Relaxed surfaces of CTa2S2 (P-3m1)

Miller indices refer to the conventional cell with roughly a = 3.3 Å, c = 8.8 Å. A slab's termination, or an adsorbate's site, needn't be the most stable one. Unless it was free, the lattice is the bulk crystal's, which may come from another functional.

A (0001) slab (2 C, 4 S and 4 Ta atoms), relaxed in r2SCAN:
10
Lattice="3.286 0 0 -1.643 2.8458 0 0 0 29.3524" pbc="T T F"
S 0 1.897 7.449
Ta 1.643 0.949 9.052
C 0 0 10.232
Ta 0 1.897 11.414
S 1.643 0.949 13.017
S 0 1.897 16.336
Ta 1.643 0.949 17.939
C 0 0 19.12
Ta 0 1.897 20.301
S 1.643 0.949 21.904
